Relaxed point defects in Sr2Si2H7 (P-3)

Each is one defect in a periodic cell, named by the atoms that it adds and removes. Nearby atoms may have rearranged, and its site needn't be the most stable one. Unless it was free, the lattice is the bulk crystal's, which may come from another functional.

One Si vacancy (H98Si27Sr28), relaxed in r2SCAN:
153
Lattice="8.267 7.1594 0 2.0668 -10.7392 0 0 0 -23.7566" pbc="T T T"
H 2.066 -6.032 -22.884
H 6.224 -6.025 -22.888
H 4.144 -2.442 -22.896
H 8.279 -2.432 -22.882
H 2.08 1.149 -22.913
H 6.204 1.152 -22.881
H 8.285 4.72 -22.883
Sr 4.156 -4.823 -22.08
Sr 6.209 -1.257 -22.058
Sr 2.11 -8.412 -21.999
Sr 8.276 -4.831 -22.044
Sr 2.082 -1.206 -22.027
Sr 4.122 2.314 -21.972
Sr 8.264 2.333 -22.038
H 4.157 -7.16 -21.237
H 2.091 -3.688 -21.214
H 6.225 -3.643 -21.152
H 4.189 -0.071 -21.234
H 8.22 -0.05 -21.16
H 8.239 7.096 -21.239
H 6.237 3.567 -21.129
H 2.099 1.175 -19.674
H 2.095 -1.426 -19.558
H 1.941 -8.257 -19.472
H 4.223 -4.916 -19.529
H 6.076 -1.287 -19.489
H 8.264 2.344 -19.458
H 8.356 -4.754 -19.444
H 4.351 2.392 -19.421
Sr 4.161 -7.297 -18.789
Sr 0.141 0.036 -18.803
Sr 4.017 -0.039 -18.775
Sr 2.136 -3.756 -18.732
Sr 6.2 -3.659 -18.612
Sr 8.122 -0.075 -18.64
Sr 6.302 3.616 -18.553
H 1.932 0.905 -16.788
H 8.75 3.293 -16.76
H 2.609 -7.752 -16.712
H 1.872 0.162 -16.676
Si 2.079 -6.31 -16.59
H 5.06 -4.873 -16.632
Si 8.365 -2.629 -16.555
Si 4.105 -2.362 -16.556
H 4.351 1.309 -16.641
Si 8.507 4.808 -16.577
Si 6.013 -6.075 -16.55
H 7.571 -3.931 -16.467
H 5.631 -2.278 -16.508
Si 5.872 1.202 -16.527
H 4.914 -7.122 -16.403
H 9.739 -3.27 -16.376
H 3.872 -0.879 -16.334
H 8.9 0.453 -16.323
H 7.016 4.678 -16.349
H 6.079 2.671 -16.221
H 2.514 -5.929 -15.218
H 3.775 -2.901 -15.207
H 0.735 -2.159 -15.184
H 8.15 -2.037 -15.207
H 6.046 0.598 -15.176
H 6.502 -5.996 -15.147
H 2.304 -8.512 -13.611
H 4.354 -4.897 -13.601
H 8.48 -4.905 -13.623
H 6.379 -1.351 -13.596
H 2.308 -1.289 -13.577
H 4.311 2.243 -13.601
H 8.47 2.251 -13.634
Si 2.282 -8.494 -12.116
Si 4.345 -4.907 -12.108
Si 8.479 -4.909 -12.128
Si 2.284 -1.32 -12.084
Si 6.404 -1.334 -12.104
Si 8.475 2.25 -12.139
Si 4.337 2.251 -12.107
Si 2.274 -6.104 -11.501
Si 6.414 -6.101 -11.488
Si 4.344 -2.526 -11.461
Si 8.479 -2.525 -11.492
Si 2.277 1.064 -11.453
Si 6.41 1.058 -11.496
Si 8.477 4.634 -11.498
H 2.26 -6.107 -10.008
H 6.428 -6.1 -9.995
H 4.345 -2.538 -9.968
H 8.487 -2.533 -9.999
H 2.273 1.076 -9.961
H 6.423 1.065 -10.003
H 8.468 4.618 -10.005
H 2.435 -8.702 -8.514
H 4.508 -5.128 -8.514
H 2.437 -1.544 -8.516
H 6.578 -1.54 -8.515
H 4.51 2.038 -8.515
H 8.641 2.034 -8.514
H 6.578 5.618 -8.514
H 4.741 -7.768 -7.427
H 2.675 -4.188 -7.427
H 6.809 -4.189 -7.426
H 0.606 -0.609 -7.424
H 4.74 -0.613 -7.426
H 8.871 -0.607 -7.421
H 6.807 2.971 -7.426
Si 2.024 -8.23 -7.165
Si 4.094 -4.653 -7.168
Si 8.228 -4.651 -7.167
Si 2.025 -1.073 -7.167
Si 6.16 -1.073 -7.167
Si 4.094 2.509 -7.168
Si 8.226 2.506 -7.168
H 2.626 -6.815 -7.106
H 4.698 -3.239 -7.109
H 8.828 -3.235 -7.104
H 2.627 0.342 -7.108
H 6.757 0.344 -7.102
H 4.694 3.925 -7.106
H 8.828 3.922 -7.107
Sr 4.127 -7.167 -5.063
Sr 2.06 -3.589 -5.064
Sr 6.196 -3.588 -5.062
Sr 4.128 -0.006 -5.065
Sr 8.258 -0.007 -5.059
Sr 6.196 3.573 -5.063
Sr 8.262 7.153 -5.061
H 2.075 -6.03 -4.202
H 6.212 -6.03 -4.203
H 4.144 -2.448 -4.207
H 8.278 -2.446 -4.201
H 2.078 1.133 -4.206
H 6.209 1.135 -4.201
H 8.279 4.713 -4.202
H 4.141 -7.207 -2.529
H 2.073 -3.631 -2.529
H 6.21 -3.628 -2.525
H 4.141 -0.045 -2.531
H 8.269 -0.046 -2.524
H 6.21 3.534 -2.528
H 8.275 7.114 -2.527
Sr 2.069 -6.02 -1.663
Sr 6.212 -6.022 -1.665
Sr 4.137 -2.431 -1.675
Sr 8.279 -2.431 -1.661
Sr 2.076 1.151 -1.662
Sr 6.2 1.152 -1.658
Sr 8.279 4.728 -1.663
H 2.074 -8.401 -0.81
H 4.144 -4.825 -0.835
H 8.278 -4.82 -0.818
H 2.078 -1.242 -0.824
H 6.204 -1.242 -0.825
H 4.143 2.339 -0.801
H 8.272 2.339 -0.817
